Relaxed structures: Pbam PbZrO3(001) on Fm-3m MgSe(100)

2 cells of PbZrO3(001) on 9 of MgSe(100), with [010] along [011]; the film is strained by −1.7% and −2.0% in the plane and +1.7% along its normal. The learned potential PET-MAD placed the film on the substrate, for up to three pairs of terminations. DFT then relaxed up to 6 Å on each side of the interface, with the rest of the substrate held and the rest of the film rigid, and the same atoms of each slab alone.

The interface (63 Mg, 144 O, 48 Pb, 63 Se and 48 Zr atoms), relaxed in r2SCAN+rVV10:
366
Lattice="11.5633 0 0 0 11.5633 0 0 0 56" pbc="T T F"
Se 1.933 1.92 6.858
Se 5.788 1.92 6.858
Se 9.642 1.92 6.858
Se 1.933 5.774 6.858
Se 5.788 5.774 6.858
Se 9.642 5.774 6.858
Se 1.933 9.629 6.858
Se 5.788 9.629 6.858
Se 9.642 9.629 6.858
Mg 0.005 3.851 7.071
Mg 3.86 3.851 7.071
Mg 7.714 3.851 7.071
Mg 0.005 7.705 7.071
Mg 3.86 7.705 7.071
Mg 7.714 7.705 7.071
Mg 0.005 11.559 7.071
Mg 3.86 11.559 7.071
Mg 7.714 11.559 7.071
Mg 1.928 1.928 9.595
Mg 5.783 1.928 9.595
Mg 9.637 1.928 9.595
Mg 1.928 5.783 9.595
Mg 5.783 5.783 9.595
Mg 9.637 5.783 9.595
Mg 1.928 9.637 9.595
Mg 5.783 9.637 9.595
Mg 9.637 9.637 9.595
Se 3.853 3.852 9.701
Se 7.707 3.852 9.701
Se 11.562 3.852 9.701
Se 3.853 7.706 9.701
Se 7.707 7.706 9.701
Se 11.562 7.706 9.701
Se 3.853 11.561 9.701
Se 7.707 11.561 9.701
Se 11.562 11.561 9.701
Mg 0 0 12.389
Mg 3.854 0 12.389
Mg 7.709 0 12.389
Se 1.927 1.927 12.389
Se 5.782 1.927 12.389
Se 9.636 1.927 12.389
Mg 0 3.854 12.389
Mg 3.854 3.854 12.389
Mg 7.709 3.854 12.389
Se 1.927 5.782 12.389
Se 5.782 5.782 12.389
Se 9.636 5.782 12.389
Mg 0 7.709 12.389
Mg 3.854 7.709 12.389
Mg 7.709 7.709 12.389
Se 1.927 9.636 12.389
Se 5.782 9.636 12.389
Se 9.636 9.636 12.389
Se 0 0 15.114
Se 3.854 0 15.114
Se 7.709 0 15.114
Mg 1.927 1.927 15.114
Mg 5.782 1.927 15.114
Mg 9.636 1.927 15.114
Se 0 3.854 15.114
Se 3.854 3.854 15.114
Se 7.709 3.854 15.114
Mg 1.927 5.782 15.114
Mg 5.782 5.782 15.114
Mg 9.636 5.782 15.114
Se 0 7.709 15.114
Se 3.854 7.709 15.114
Se 7.709 7.709 15.114
Mg 1.927 9.636 15.114
Mg 5.782 9.636 15.114
Mg 9.636 9.636 15.114
Mg 0 0 17.84
Mg 3.854 0 17.84
Mg 7.709 0 17.84
Se 1.927 1.927 17.84
Se 5.782 1.927 17.84
Se 9.636 1.927 17.84
Mg 0 3.854 17.84
Mg 3.854 3.854 17.84
Mg 7.709 3.854 17.84
Se 1.927 5.782 17.84
Se 5.782 5.782 17.84
Se 9.636 5.782 17.84
Mg 0 7.709 17.84
Mg 3.854 7.709 17.84
Mg 7.709 7.709 17.84
Se 1.927 9.636 17.84
Se 5.782 9.636 17.84
Se 9.636 9.636 17.84
Mg 9.604 5.815 20.407
Se 7.707 7.708 20.433
Mg 5.813 9.607 20.408
Mg 5.792 5.78 20.519
Mg 9.621 9.633 20.521
Se 7.665 0.045 20.56
Mg 1.93 1.931 20.568
Mg 9.627 1.879 20.633
Mg 5.788 1.982 20.648
Se 7.753 3.811 20.56
Mg 1.974 5.791 20.634
Se 0.05 7.678 20.572
Se 3.81 7.746 20.573
Mg 1.887 9.632 20.639
Se 0.044 0.041 20.659
Se 3.831 0.02 20.738
Se 0.026 3.839 20.732
Se 3.81 3.821 20.654
Se 9.536 5.9 22.975
Se 5.895 9.519 22.982
Se 5.837 5.808 23.06
Se 9.577 9.601 23.062
Mg 7.708 7.697 23.321
Mg 7.773 4.014 23.366
Mg 11.32 4.133 23.407
Mg 4.027 7.73 23.365
Mg 11.402 7.69 23.362
Mg 4.132 11.297 23.42
Mg 7.653 11.41 23.361
Se 9.569 1.861 23.464
Se 5.838 1.995 23.475
Se 1.995 5.865 23.536
Se 1.874 9.581 23.528
Mg 3.966 3.994 23.615
Mg 11.454 11.432 23.57
Se 1.919 1.953 23.929
O 10.828 4.651 25.419
O 7.709 7.691 25.437
O 4.611 7.789 25.44
O 7.827 4.61 25.456
O 10.82 7.64 25.451
O 4.625 10.794 25.458
O 7.611 10.802 25.489
O 4.522 4.569 25.617
O 10.903 10.883 25.565
Zr 9.284 6.18 25.747
Zr 6.164 9.251 25.746
Zr 9.244 0.517 26.02
Zr 6.223 3.395 26.056
Zr 3.363 6.266 26.107
Zr 0.479 9.194 26.085
Zr 3.311 0.572 26.278
Zr 0.531 3.315 26.278
O 7.702 1.919 26.469
O 4.843 1.94 26.573
O 10.613 1.942 26.551
O 1.935 7.75 26.588
O 1.945 4.838 26.736
O 1.925 10.633 26.693
O 1.944 1.97 27.03
Pb 6.342 0.49 27.805
O 9.212 6.079 27.782
Pb 6.428 6.444 27.8
O 6.144 9.126 27.783
Pb 9.1 3.383 27.995
O 6.24 3.898 28.016
O 11.474 9.278 28.041
O 9.227 11.544 27.997
Pb 0.446 0.395 28.133
Pb 3.413 3.445 28.106
Pb 0.549 6.206 28.095
O 3.976 6.345 28.054
Pb 3.266 9.179 28.055
Pb 9.063 9.173 28.128
O 3.836 0.209 28.185
O 11.547 3.78 28.171
O 7.463 1.695 29.727
O 1.861 4.936 29.827
O 7.408 7.398 29.772
O 1.931 7.763 29.764
O 1.959 1.991 29.884
O 1.875 10.61 29.851
O 7.965 10.232 29.98
Zr 9.073 0.492 30.114
O 10.468 1.97 30.139
Zr 0.463 3.354 30.133
Zr 6.269 3.44 30.124
O 7.958 4.538 30.081
Zr 9.091 6.246 30.109
Zr 3.406 6.251 30.134
Zr 0.439 9.127 30.136
Zr 6.235 9.188 30.122
Zr 3.383 0.451 30.156
O 10.402 7.811 30.216
O 4.801 1.965 30.539
O 4.839 4.85 30.456
O 10.584 4.857 30.514
O 4.801 7.746 30.539
O 4.882 10.611 30.472
O 10.584 10.639 30.514
Pb 0.434 0.276 32.189
O 8.783 0.393 32.193
O 2.976 0.625 32.192
Pb 6.236 0.771 32.197
Pb 3.379 3.171 32.192
O 6.625 3.296 32.193
O 0.822 3.547 32.192
Pb 9.178 3.651 32.196
Pb 0.434 6.058 32.189
O 8.783 6.175 32.193
O 2.976 6.406 32.192
Pb 6.236 6.552 32.197
Pb 3.379 8.953 32.192
O 6.625 9.077 32.193
O 0.822 9.328 32.192
Pb 9.178 9.433 32.196
O 4.799 1.968 33.847
O 4.799 7.75 33.847
O 10.586 4.86 33.871
O 10.586 10.642 33.871
O 10.578 1.973 34.099
O 4.799 4.852 34.095
O 10.578 7.755 34.099
O 4.799 10.634 34.095
Zr 3.362 0.494 34.269
Zr 9.138 0.549 34.269
Zr 0.468 3.383 34.269
Zr 6.245 3.438 34.27
Zr 3.362 6.276 34.269
Zr 9.138 6.331 34.269
Zr 0.468 9.165 34.269
Zr 6.245 9.22 34.27
O 7.526 1.753 34.527
O 2.071 2.17 34.532
O 7.849 4.654 34.541
O 1.76 5.056 34.547
O 7.526 7.534 34.527
O 2.071 7.952 34.532
O 7.849 10.435 34.541
O 1.76 10.837 34.547
O 9.486 0.243 36.358
Pb 0.487 0.309 36.357
Pb 6.295 0.717 36.358
O 3.722 0.814 36.356
O 5.887 3.115 36.356
Pb 3.317 3.212 36.355
Pb 9.127 3.625 36.36
O 0.109 3.69 36.357
O 9.486 6.025 36.358
Pb 0.487 6.091 36.357
Pb 6.295 6.499 36.358
O 3.722 6.596 36.356
O 5.887 8.897 36.356
Pb 3.317 8.994 36.355
Pb 9.127 9.406 36.36
O 0.109 9.472 36.357
O 7.528 1.756 38.181
O 2.073 2.172 38.18
O 7.847 4.656 38.174
O 1.754 5.061 38.17
O 7.528 7.538 38.181
O 2.073 7.954 38.18
O 7.847 10.437 38.174
O 1.754 10.843 38.17
Zr 3.363 0.495 38.444
Zr 9.136 0.549 38.447
Zr 0.469 3.383 38.444
Zr 6.245 3.437 38.444
Zr 3.363 6.276 38.444
Zr 9.136 6.331 38.447
Zr 0.469 9.164 38.444
Zr 6.245 9.219 38.444
O 10.582 1.968 38.618
O 4.796 4.848 38.613
O 10.582 7.75 38.618
O 4.796 10.63 38.613
O 10.584 4.857 38.842
O 10.584 10.639 38.842
O 4.801 1.965 38.868
O 4.801 7.746 38.868
Pb 0.434 0.276 40.518
O 8.783 0.393 40.521
O 2.976 0.625 40.521
Pb 6.236 0.771 40.525
Pb 3.379 3.171 40.521
O 6.625 3.296 40.521
O 0.822 3.547 40.52
Pb 9.178 3.651 40.524
Pb 0.434 6.058 40.518
O 8.783 6.175 40.521
O 2.976 6.406 40.521
Pb 6.236 6.552 40.525
Pb 3.379 8.953 40.521
O 6.625 9.077 40.521
O 0.822 9.328 40.52
Pb 9.178 9.433 40.524
O 4.799 1.968 42.175
O 10.586 4.86 42.199
O 4.799 7.75 42.175
O 10.586 10.642 42.199
O 10.578 1.973 42.428
O 4.799 4.852 42.423
O 10.578 7.755 42.428
O 4.799 10.634 42.423
Zr 3.362 0.494 42.598
Zr 9.138 0.549 42.598
Zr 0.468 3.383 42.597
Zr 6.245 3.438 42.599
Zr 3.362 6.276 42.598
Zr 9.138 6.331 42.598
Zr 0.468 9.165 42.597
Zr 6.245 9.22 42.599
O 7.526 1.753 42.855
O 2.071 2.17 42.861
O 7.849 4.654 42.869
O 1.76 5.056 42.876
O 7.526 7.534 42.855
O 2.071 7.952 42.861
O 7.849 10.435 42.869
O 1.76 10.837 42.876
Pb 0.497 0.344 44.664
O 9.37 0.256 44.74
Pb 6.309 0.677 44.68
O 3.827 0.813 44.651
O 6.016 3.141 44.737
Pb 3.321 3.239 44.666
Pb 9.082 3.575 44.676
O 0.001 3.701 44.654
O 9.37 6.038 44.74
Pb 0.497 6.126 44.664
Pb 6.309 6.459 44.68
O 3.827 6.595 44.651
O 6.016 8.923 44.737
Pb 3.321 9.02 44.666
Pb 9.082 9.356 44.676
O 0.001 9.483 44.654
O 1.837 1.985 46.16
O 1.991 4.875 46.161
O 1.837 7.767 46.16
O 1.991 10.656 46.161
Zr 3.332 0.511 46.688
O 7.321 1.548 46.697
Zr 0.492 3.401 46.69
O 8.072 4.437 46.699
Zr 3.332 6.293 46.688
O 7.321 7.329 46.697
Zr 0.492 9.183 46.69
O 8.072 10.218 46.699
Zr 9.216 0.588 46.824
Zr 6.17 3.477 46.822
Zr 9.216 6.369 46.824
Zr 6.17 9.259 46.822
O 10.344 2.276 46.964
O 5.045 5.167 46.958
O 10.344 8.058 46.964
O 5.045 10.949 46.958
O 4.451 2.302 47.223
O 10.941 5.194 47.222
O 4.451 8.084 47.223
O 10.941 10.976 47.222
O 2.596 0.696 48.645
O 1.234 3.585 48.648
O 2.596 6.478 48.645
O 1.234 9.367 48.648
O 8.67 0.313 48.812
Pb 6.486 0.862 48.806
O 6.714 3.202 48.811
Pb 8.897 3.756 48.803
O 8.67 6.095 48.812
Pb 6.486 6.644 48.806
O 6.714 8.983 48.811
Pb 8.897 9.538 48.803
Pb 3.267 2.783 49.158
Pb 0.562 5.672 49.155
Pb 3.267 8.565 49.158
Pb 0.562 11.454 49.155

The strained slab of Pbam PbZrO3(001) alone (144 O, 48 Pb and 48 Zr atoms), relaxed in r2SCAN+rVV10:
240
Lattice="11.5633 0 0 0 11.5633 0 0 0 38.4" pbc="T T F"
O 4.803 7.743 7.311
O 10.583 1.963 7.444
O 7.727 4.813 7.474
O 1.871 10.68 7.481
O 10.757 5.008 7.678
O 10.41 10.48 7.675
O 4.709 4.773 7.844
O 4.891 10.714 7.845
Zr 3.29 0.449 7.946
O 7.602 1.821 7.945
O 4.802 1.963 7.939
O 2.001 2.103 7.944
Zr 6.315 3.478 7.947
Zr 9.261 0.57 7.966
Zr 0.343 3.355 7.966
Zr 9.105 6.185 7.969
Zr 3.477 6.415 7.98
O 1.85 7.71 8.011
O 10.582 7.743 8.011
O 7.75 7.776 8.02
Zr 6.126 9.075 7.981
Zr 0.496 9.301 7.967
O 1.942 4.9 8.14
O 7.66 10.589 8.14
Pb 6.253 0.515 9.392
Pb 3.353 3.415 9.388
Pb 0.471 6.292 9.413
Pb 9.132 9.197 9.415
O 3.268 0.394 9.914
O 9.467 0.538 9.918
O 0.137 3.387 9.918
O 6.331 3.536 9.913
O 9.159 6.004 9.938
O 3.739 6.616 9.943
O 5.864 8.872 9.944
O 0.441 9.482 9.936
Pb 0.595 0.577 10.242
Pb 6.28 6.313 10.157
Pb 3.324 9.181 10.17
Pb 9.027 3.337 10.254
O 7.625 1.863 11.782
O 1.955 2.042 11.791
O 1.821 5.001 11.789
O 7.472 7.486 11.847
O 2.123 7.995 11.847
O 7.79 10.479 11.789
O 7.909 4.613 11.95
O 1.706 10.864 11.941
Zr 9.088 0.483 12.027
Zr 0.513 3.444 12.027
Zr 3.358 0.52 12.06
O 10.565 1.98 12.098
Zr 6.25 3.409 12.055
O 4.938 4.98 12.081
Zr 3.332 6.272 12.055
Zr 9.155 6.33 12.056
Zr 0.447 9.158 12.055
Zr 6.275 9.216 12.053
O 4.664 10.506 12.077
O 10.578 7.749 12.215
O 10.584 4.857 12.438
O 10.584 10.638 12.438
O 4.801 1.964 12.463
O 4.801 7.746 12.463
Pb 0.434 0.276 14.114
O 8.783 0.393 14.117
O 2.976 0.624 14.117
Pb 6.236 0.77 14.121
Pb 3.379 3.17 14.117
O 6.625 3.295 14.117
O 0.821 3.546 14.116
Pb 9.178 3.65 14.12
Pb 0.434 6.057 14.114
O 8.783 6.174 14.117
O 2.976 6.406 14.117
Pb 6.236 6.552 14.121
Pb 3.379 8.952 14.117
O 6.625 9.077 14.117
O 0.821 9.328 14.116
Pb 9.178 9.432 14.12
O 4.799 1.967 15.771
O 10.586 4.86 15.795
O 4.799 7.749 15.771
O 10.586 10.641 15.795
O 10.578 1.972 16.023
O 4.799 4.851 16.019
O 10.578 7.754 16.023
O 4.799 10.633 16.019
Zr 3.362 0.494 16.194
Zr 9.138 0.549 16.194
Zr 0.468 3.383 16.193
Zr 6.245 3.437 16.194
Zr 3.362 6.275 16.194
Zr 9.138 6.33 16.194
Zr 0.468 9.164 16.193
Zr 6.245 9.219 16.194
O 7.525 1.752 16.451
O 2.071 2.17 16.456
O 7.849 4.653 16.465
O 1.759 5.055 16.472
O 7.525 7.534 16.451
O 2.071 7.951 16.456
O 7.849 10.435 16.465
O 1.759 10.837 16.472
O 9.486 0.242 18.282
Pb 0.487 0.308 18.281
Pb 6.295 0.716 18.282
O 3.722 0.813 18.28
O 5.887 3.115 18.28
Pb 3.317 3.212 18.28
Pb 9.127 3.624 18.284
O 0.109 3.69 18.281
O 9.486 6.024 18.282
Pb 0.487 6.09 18.281
Pb 6.295 6.498 18.282
O 3.722 6.595 18.28
O 5.887 8.896 18.28
Pb 3.317 8.993 18.28
Pb 9.127 9.406 18.284
O 0.109 9.471 18.281
O 7.528 1.756 20.105
O 2.073 2.172 20.104
O 7.847 4.655 20.098
O 1.754 5.06 20.094
O 7.528 7.537 20.105
O 2.073 7.953 20.104
O 7.847 10.437 20.098
O 1.754 10.842 20.094
Zr 3.363 0.494 20.368
Zr 9.136 0.548 20.371
Zr 0.468 3.382 20.368
Zr 6.245 3.436 20.369
Zr 3.363 6.276 20.368
Zr 9.136 6.33 20.371
Zr 0.468 9.164 20.368
Zr 6.245 9.218 20.369
O 10.582 1.968 20.542
O 4.796 4.848 20.537
O 10.582 7.75 20.542
O 4.796 10.629 20.537
O 4.801 1.964 20.792
O 10.584 4.857 20.766
O 4.801 7.746 20.792
O 10.584 10.638 20.766
Pb 0.434 0.276 22.442
O 8.783 0.393 22.446
O 2.976 0.624 22.445
Pb 6.236 0.77 22.45
Pb 3.379 3.17 22.445
O 6.625 3.295 22.445
O 0.821 3.546 22.445
Pb 9.178 3.65 22.448
Pb 0.434 6.057 22.442
O 8.783 6.174 22.446
O 2.976 6.406 22.445
Pb 6.236 6.552 22.45
Pb 3.379 8.952 22.445
O 6.625 9.077 22.445
O 0.821 9.328 22.445
Pb 9.178 9.432 22.448
O 4.799 1.967 24.099
O 10.586 4.86 24.123
O 4.799 7.749 24.099
O 10.586 10.641 24.123
O 4.799 4.851 24.348
O 4.799 10.633 24.348
O 10.578 1.972 24.352
O 10.578 7.754 24.352
Zr 3.362 0.494 24.522
Zr 9.138 0.549 24.522
Zr 0.468 3.383 24.521
Zr 6.245 3.437 24.523
Zr 3.362 6.275 24.522
Zr 9.138 6.33 24.522
Zr 0.468 9.164 24.521
Zr 6.245 9.219 24.523
O 7.525 1.752 24.779
O 2.071 2.17 24.785
O 7.849 4.653 24.793
O 1.759 5.055 24.8
O 7.525 7.534 24.779
O 2.071 7.951 24.785
O 7.849 10.435 24.793
O 1.759 10.837 24.8
Pb 0.497 0.344 26.589
Pb 6.309 0.676 26.604
O 3.827 0.812 26.575
Pb 3.321 3.238 26.591
Pb 9.082 3.574 26.6
O 0 3.701 26.578
Pb 0.497 6.125 26.589
Pb 6.309 6.458 26.604
O 3.827 6.594 26.575
Pb 3.321 9.02 26.591
Pb 9.082 9.356 26.6
O 0 9.482 26.578
O 9.37 0.256 26.664
O 6.016 3.14 26.662
O 9.37 6.037 26.664
O 6.016 8.922 26.662
O 1.837 1.985 28.084
O 1.99 4.874 28.085
O 1.837 7.766 28.084
O 1.99 10.655 28.085
Zr 3.332 0.51 28.612
O 7.321 1.547 28.621
Zr 0.492 3.401 28.615
O 8.072 4.436 28.624
Zr 3.332 6.292 28.612
O 7.321 7.329 28.621
Zr 0.492 9.182 28.615
O 8.072 10.218 28.624
Zr 9.216 0.587 28.748
Zr 6.17 3.477 28.746
Zr 9.216 6.369 28.748
Zr 6.17 9.258 28.746
O 10.344 2.276 28.888
O 5.045 5.167 28.882
O 10.344 8.057 28.888
O 5.045 10.948 28.882
O 4.451 2.302 29.147
O 10.941 5.194 29.146
O 4.451 8.083 29.147
O 10.941 10.975 29.146
O 2.595 0.695 30.57
O 1.234 3.584 30.572
O 2.595 6.477 30.57
O 1.234 9.366 30.572
O 8.67 0.313 30.737
Pb 6.486 0.862 30.73
O 6.714 3.201 30.735
Pb 8.897 3.755 30.727
O 8.67 6.094 30.737
Pb 6.486 6.644 30.73
O 6.714 8.983 30.735
Pb 8.897 9.537 30.727
Pb 3.267 2.782 31.083
Pb 0.562 5.672 31.079
Pb 3.267 8.564 31.083
Pb 0.562 11.454 31.079
